Relaxed structures from a DFT study of HCO adsorbed on Mo(111)

They can include metastable forms and reference structures, such as a clean host or a free molecule. Learned potentials proposed many of the starting structures, and made any amorphous part.

A slab (CHMo84O), relaxed in rev-vdW-DF2 with the first 42 atoms held:
87
Lattice="11.7814 0 0 -5.8907 10.203 0 0 0 25" pbc="T T F"
Mo 9.257 0.486 6
Mo 1.683 1.943 6
Mo 5.891 3.401 6
Mo -1.683 4.859 6
Mo 2.525 6.316 6
Mo 6.732 7.774 6
Mo -0.841 9.231 6
Mo 6.732 0.972 6.909
Mo -0.841 2.429 6.909
Mo 3.366 3.887 6.909
Mo 7.574 5.344 6.909
Mo 0 6.802 6.909
Mo 4.208 8.26 6.909
Mo -3.366 9.717 6.909
Mo 0 0 7.818
Mo 4.208 1.458 7.818
Mo 8.415 2.915 7.818
Mo 0.842 4.373 7.818
Mo 5.049 5.83 7.818
Mo -2.525 7.288 7.818
Mo 1.683 8.745 7.818
Mo 9.257 0.486 8.727
Mo 1.683 1.943 8.727
Mo 5.891 3.401 8.727
Mo -1.683 4.859 8.727
Mo 2.525 6.316 8.727
Mo 6.732 7.774 8.727
Mo -0.841 9.231 8.727
Mo 6.732 0.972 9.636
Mo -0.841 2.429 9.636
Mo 3.366 3.887 9.636
Mo 7.574 5.344 9.636
Mo 0 6.802 9.636
Mo 4.208 8.26 9.636
Mo -3.366 9.717 9.636
Mo 0 0 10.545
Mo 4.208 1.458 10.545
Mo 8.415 2.915 10.545
Mo 0.842 4.373 10.545
Mo 5.049 5.83 10.545
Mo -2.525 7.288 10.545
Mo 1.683 8.745 10.545
Mo 9.257 0.488 11.47
Mo 1.68 1.941 11.469
Mo 5.888 3.399 11.465
Mo -1.679 4.861 11.464
Mo 2.525 6.316 11.467
Mo 6.734 7.775 11.466
Mo -0.843 9.234 11.467
Mo 4.204 8.243 12.344
Mo 6.727 0.961 12.392
Mo -0.839 2.423 12.395
Mo 3.359 3.884 12.403
Mo 7.575 5.342 12.395
Mo 0.004 6.806 12.411
Mo -3.373 9.719 12.404
Mo 4.2 1.453 13.292
Mo 8.408 2.92 13.29
Mo 0.828 4.375 13.298
Mo 5.045 5.829 13.286
Mo -2.518 7.293 13.299
Mo 1.704 8.739 13.285
Mo 5.873 10.185 13.302
Mo 9.24 0.49 14.217
Mo 1.662 1.927 14.292
Mo 5.877 3.408 14.276
Mo -1.695 4.864 14.278
Mo 2.498 6.333 14.283
Mo 6.75 7.786 14.261
Mo -0.821 9.22 14.286
Mo 6.722 0.963 15.014
Mo -0.85 2.432 15.025
Mo 3.348 3.894 15.019
Mo 7.572 5.353 15.018
Mo 0.002 6.83 15.05
Mo 4.231 8.201 15.029
Mo -3.384 9.727 15.035
Mo 4.189 1.457 15.741
Mo 8.398 2.935 15.736
Mo 0.834 4.362 15.747
Mo -2.521 7.295 15.749
Mo 11.714 0.016 15.813
Mo 5.069 5.786 15.751
Mo 1.653 8.824 15.87
C 3.845 9.335 16.761
H 10.259 0.13 17.143
O 2.826 9.095 17.549

A slab (CHMo84O), relaxed in rev-vdW-DF2 with the first 42 atoms held:
87
Lattice="11.7814 0 0 -5.8907 10.203 0 0 0 25" pbc="T T F"
Mo 9.257 0.486 6
Mo 1.683 1.943 6
Mo 5.891 3.401 6
Mo -1.683 4.859 6
Mo 2.525 6.316 6
Mo 6.732 7.774 6
Mo -0.841 9.231 6
Mo 6.732 0.972 6.909
Mo -0.841 2.429 6.909
Mo 3.366 3.887 6.909
Mo 7.574 5.344 6.909
Mo 0 6.802 6.909
Mo 4.208 8.26 6.909
Mo -3.366 9.717 6.909
Mo 0 0 7.818
Mo 4.208 1.458 7.818
Mo 8.415 2.915 7.818
Mo 0.842 4.373 7.818
Mo 5.049 5.83 7.818
Mo -2.525 7.288 7.818
Mo 1.683 8.745 7.818
Mo 9.257 0.486 8.727
Mo 1.683 1.943 8.727
Mo 5.891 3.401 8.727
Mo -1.683 4.859 8.727
Mo 2.525 6.316 8.727
Mo 6.732 7.774 8.727
Mo -0.841 9.231 8.727
Mo 6.732 0.972 9.636
Mo -0.841 2.429 9.636
Mo 3.366 3.887 9.636
Mo 7.574 5.344 9.636
Mo 0 6.802 9.636
Mo 4.208 8.26 9.636
Mo -3.366 9.717 9.636
Mo 0 0 10.545
Mo 4.208 1.458 10.545
Mo 8.415 2.915 10.545
Mo 0.842 4.373 10.545
Mo 5.049 5.83 10.545
Mo -2.525 7.288 10.545
Mo 1.683 8.745 10.545
Mo 9.256 0.487 11.469
Mo 1.682 1.945 11.46
Mo 5.889 3.402 11.466
Mo -1.684 4.856 11.469
Mo 2.526 6.317 11.464
Mo 6.732 7.775 11.465
Mo -0.843 9.229 11.466
Mo 6.731 0.968 12.401
Mo -0.852 2.426 12.371
Mo 3.358 3.887 12.393
Mo 7.572 5.337 12.393
Mo 0.002 6.794 12.405
Mo 4.213 8.259 12.406
Mo -3.371 9.711 12.39
Mo 11.768 0.015 13.295
Mo 4.205 1.454 13.291
Mo 8.428 2.906 13.305
Mo 0.829 4.361 13.297
Mo 5.045 5.829 13.292
Mo -2.525 7.293 13.294
Mo 1.678 8.736 13.298
Mo 1.678 1.94 14.21
Mo -1.673 4.865 14.244
Mo 9.252 0.466 14.261
Mo 5.881 3.402 14.287
Mo 2.518 6.319 14.264
Mo 6.721 7.777 14.274
Mo -0.842 9.229 14.278
Mo 6.733 0.965 15.027
Mo 3.333 3.884 15.023
Mo 7.582 5.349 15.013
Mo -0.003 6.787 15.033
Mo 4.223 8.264 15.034
Mo -3.396 9.725 15.017
Mo -0.861 2.43 15.08
Mo 4.198 1.459 15.736
Mo 5.037 5.826 15.74
Mo -2.544 7.283 15.742
Mo 1.664 8.734 15.746
Mo 0.058 0.024 15.818
Mo 8.336 2.937 15.758
Mo 0.856 4.305 15.85
O -0.237 1.591 17.133
C -0.098 2.934 17.162
H -0.637 3.358 18.04

A slab (CHMo84O), relaxed in rev-vdW-DF2 with the first 42 atoms held:
87
Lattice="11.7814 0 0 -5.8907 10.203 0 0 0 25" pbc="T T F"
Mo 9.257 0.486 6
Mo 1.683 1.943 6
Mo 5.891 3.401 6
Mo -1.683 4.859 6
Mo 2.525 6.316 6
Mo 6.732 7.774 6
Mo -0.841 9.231 6
Mo 6.732 0.972 6.909
Mo -0.841 2.429 6.909
Mo 3.366 3.887 6.909
Mo 7.574 5.344 6.909
Mo 0 6.802 6.909
Mo 4.208 8.26 6.909
Mo -3.366 9.717 6.909
Mo 0 0 7.818
Mo 4.208 1.458 7.818
Mo 8.415 2.915 7.818
Mo 0.842 4.373 7.818
Mo 5.049 5.83 7.818
Mo -2.525 7.288 7.818
Mo 1.683 8.745 7.818
Mo 9.257 0.486 8.727
Mo 1.683 1.943 8.727
Mo 5.891 3.401 8.727
Mo -1.683 4.859 8.727
Mo 2.525 6.316 8.727
Mo 6.732 7.774 8.727
Mo -0.841 9.231 8.727
Mo 6.732 0.972 9.636
Mo -0.841 2.429 9.636
Mo 3.366 3.887 9.636
Mo 7.574 5.344 9.636
Mo 0 6.802 9.636
Mo 4.208 8.26 9.636
Mo -3.366 9.717 9.636
Mo 0 0 10.545
Mo 4.208 1.458 10.545
Mo 8.415 2.915 10.545
Mo 0.842 4.373 10.545
Mo 5.049 5.83 10.545
Mo -2.525 7.288 10.545
Mo 1.683 8.745 10.545
Mo 9.258 0.485 11.467
Mo 1.683 1.944 11.467
Mo 5.89 3.401 11.468
Mo -1.685 4.859 11.465
Mo 2.524 6.315 11.461
Mo 6.733 7.774 11.464
Mo -0.844 9.232 11.467
Mo 6.733 0.967 12.395
Mo -0.842 2.428 12.409
Mo 3.365 3.876 12.371
Mo 7.567 5.346 12.401
Mo -0.005 6.792 12.39
Mo 4.21 8.246 12.394
Mo -3.367 9.716 12.398
Mo 4.196 1.476 13.302
Mo 8.416 2.915 13.296
Mo 0.853 4.366 13.299
Mo 5.036 5.816 13.296
Mo -2.529 7.286 13.291
Mo 1.675 8.747 13.293
Mo 5.877 10.201 13.296
Mo 5.896 3.417 14.245
Mo 2.515 6.316 14.209
Mo 9.253 0.476 14.284
Mo 1.656 1.945 14.257
Mo -1.686 4.851 14.267
Mo 6.727 7.777 14.27
Mo -0.854 9.236 14.284
Mo 6.728 0.983 15.019
Mo -0.84 2.442 15.038
Mo 7.561 5.351 15.026
Mo 0 6.778 15.015
Mo 4.202 8.221 15.028
Mo -3.377 9.726 15.02
Mo 3.371 3.871 15.077
Mo 8.414 2.899 15.744
Mo -2.54 7.282 15.739
Mo 1.667 8.739 15.735
Mo 5.889 10.182 15.741
Mo 4.233 1.394 15.758
Mo 0.85 4.434 15.819
Mo 4.975 5.842 15.851
O 2.442 4.372 17.131
C 3.753 4.697 17.158
H 4.254 4.218 18.031

A slab (CHMo84O), relaxed in rev-vdW-DF2 with the first 42 atoms held:
87
Lattice="11.7814 0 0 -5.8907 10.203 0 0 0 25" pbc="T T F"
Mo 9.257 0.486 6
Mo 1.683 1.943 6
Mo 5.891 3.401 6
Mo -1.683 4.859 6
Mo 2.525 6.316 6
Mo 6.732 7.774 6
Mo -0.841 9.231 6
Mo 6.732 0.972 6.909
Mo -0.841 2.429 6.909
Mo 3.366 3.887 6.909
Mo 7.574 5.344 6.909
Mo 0 6.802 6.909
Mo 4.208 8.26 6.909
Mo -3.366 9.717 6.909
Mo 0 0 7.818
Mo 4.208 1.458 7.818
Mo 8.415 2.915 7.818
Mo 0.842 4.373 7.818
Mo 5.049 5.83 7.818
Mo -2.525 7.288 7.818
Mo 1.683 8.745 7.818
Mo 9.257 0.486 8.727
Mo 1.683 1.943 8.727
Mo 5.891 3.401 8.727
Mo -1.683 4.859 8.727
Mo 2.525 6.316 8.727
Mo 6.732 7.774 8.727
Mo -0.841 9.231 8.727
Mo 6.732 0.972 9.636
Mo -0.841 2.429 9.636
Mo 3.366 3.887 9.636
Mo 7.574 5.344 9.636
Mo 0 6.802 9.636
Mo 4.208 8.26 9.636
Mo -3.366 9.717 9.636
Mo 0 0 10.545
Mo 4.208 1.458 10.545
Mo 8.415 2.915 10.545
Mo 0.842 4.373 10.545
Mo 5.049 5.83 10.545
Mo -2.525 7.288 10.545
Mo 1.683 8.745 10.545
Mo 9.254 0.482 11.425
Mo 1.682 1.943 11.463
Mo 5.893 3.405 11.466
Mo -1.681 4.857 11.465
Mo 2.526 6.324 11.467
Mo 6.729 7.778 11.476
Mo -0.842 9.228 11.465
Mo 6.73 0.963 12.391
Mo -0.843 2.417 12.396
Mo 3.365 3.887 12.397
Mo 7.568 5.347 12.403
Mo 0 6.794 12.405
Mo 4.206 8.261 12.413
Mo -3.367 9.711 12.402
Mo 4.202 1.457 13.29
Mo 8.417 2.918 13.28
Mo 0.828 4.37 13.298
Mo 5.042 5.846 13.303
Mo -2.525 7.279 13.3
Mo 1.689 8.745 13.309
Mo 5.881 10.195 13.3
Mo 9.227 0.509 14.226
Mo 1.7 1.94 14.274
Mo 5.896 3.408 14.288
Mo -1.706 4.845 14.287
Mo 2.512 6.321 14.285
Mo 6.727 7.79 14.305
Mo -0.853 9.215 14.281
Mo 6.658 0.966 15.019
Mo -0.786 2.437 15.049
Mo 3.362 3.886 15.018
Mo 7.566 5.335 15.034
Mo 0.001 6.808 15.037
Mo -3.365 9.711 15.033
Mo 4.214 8.201 15.115
Mo 8.405 2.863 15.735
Mo 11.757 0.018 15.78
Mo 4.181 1.463 15.757
Mo 0.85 4.374 15.758
Mo 5.048 5.794 15.768
Mo -2.528 7.267 15.751
Mo 1.653 8.768 15.759
C 9.593 0.666 16.304
O 4.027 9.594 16.849
H 9.295 1.339 17.169

A slab (CHMo84O), relaxed in rev-vdW-DF2 with the first 42 atoms held:
87
Lattice="11.7814 0 0 -5.8907 10.203 0 0 0 25" pbc="T T F"
Mo 9.257 0.486 6
Mo 1.683 1.943 6
Mo 5.891 3.401 6
Mo -1.683 4.859 6
Mo 2.525 6.316 6
Mo 6.732 7.774 6
Mo -0.841 9.231 6
Mo 6.732 0.972 6.909
Mo -0.841 2.429 6.909
Mo 3.366 3.887 6.909
Mo 7.574 5.344 6.909
Mo 0 6.802 6.909
Mo 4.208 8.26 6.909
Mo -3.366 9.717 6.909
Mo 0 0 7.818
Mo 4.208 1.458 7.818
Mo 8.415 2.915 7.818
Mo 0.842 4.373 7.818
Mo 5.049 5.83 7.818
Mo -2.525 7.288 7.818
Mo 1.683 8.745 7.818
Mo 9.257 0.486 8.727
Mo 1.683 1.943 8.727
Mo 5.891 3.401 8.727
Mo -1.683 4.859 8.727
Mo 2.525 6.316 8.727
Mo 6.732 7.774 8.727
Mo -0.841 9.231 8.727
Mo 6.732 0.972 9.636
Mo -0.841 2.429 9.636
Mo 3.366 3.887 9.636
Mo 7.574 5.344 9.636
Mo 0 6.802 9.636
Mo 4.208 8.26 9.636
Mo -3.366 9.717 9.636
Mo 0 0 10.545
Mo 4.208 1.458 10.545
Mo 8.415 2.915 10.545
Mo 0.842 4.373 10.545
Mo 5.049 5.83 10.545
Mo -2.525 7.288 10.545
Mo 1.683 8.745 10.545
Mo 9.259 0.484 11.466
Mo 1.682 1.944 11.464
Mo 5.895 3.401 11.469
Mo -1.684 4.858 11.468
Mo 2.521 6.316 11.472
Mo 6.727 7.773 11.461
Mo -0.839 9.234 11.462
Mo -3.369 9.715 12.318
Mo 6.732 0.965 12.403
Mo -0.845 2.414 12.403
Mo 3.367 3.88 12.4
Mo 7.579 5.343 12.4
Mo -0.007 6.796 12.407
Mo 4.208 8.255 12.401
Mo 4.203 1.451 13.298
Mo 8.413 2.913 13.298
Mo 0.832 4.373 13.296
Mo 5.044 5.821 13.296
Mo -2.538 7.314 13.273
Mo 1.682 8.735 13.298
Mo -5.884 10.195 13.307
Mo 6.745 7.75 14.235
Mo 9.254 0.473 14.286
Mo 1.669 1.945 14.256
Mo 5.884 3.387 14.283
Mo -1.694 4.873 14.272
Mo 2.517 6.311 14.297
Mo -0.857 9.2 14.253
Mo 6.713 0.955 15.024
Mo -0.848 2.403 15.032
Mo 3.362 3.866 15.029
Mo 7.591 5.362 15.027
Mo -0.045 6.804 15.04
Mo 4.229 8.263 15.029
Mo -3.375 9.776 15.027
Mo 8.409 2.902 15.742
Mo 0.83 4.36 15.733
Mo 5.028 5.819 15.74
Mo 1.692 8.749 15.741
Mo 4.193 1.456 15.776
Mo -5.854 10.158 15.799
Mo -2.577 7.289 15.869
C -3.639 9.574 17.092
O -3.188 8.372 17.465
H 1.989 0.019 17.957
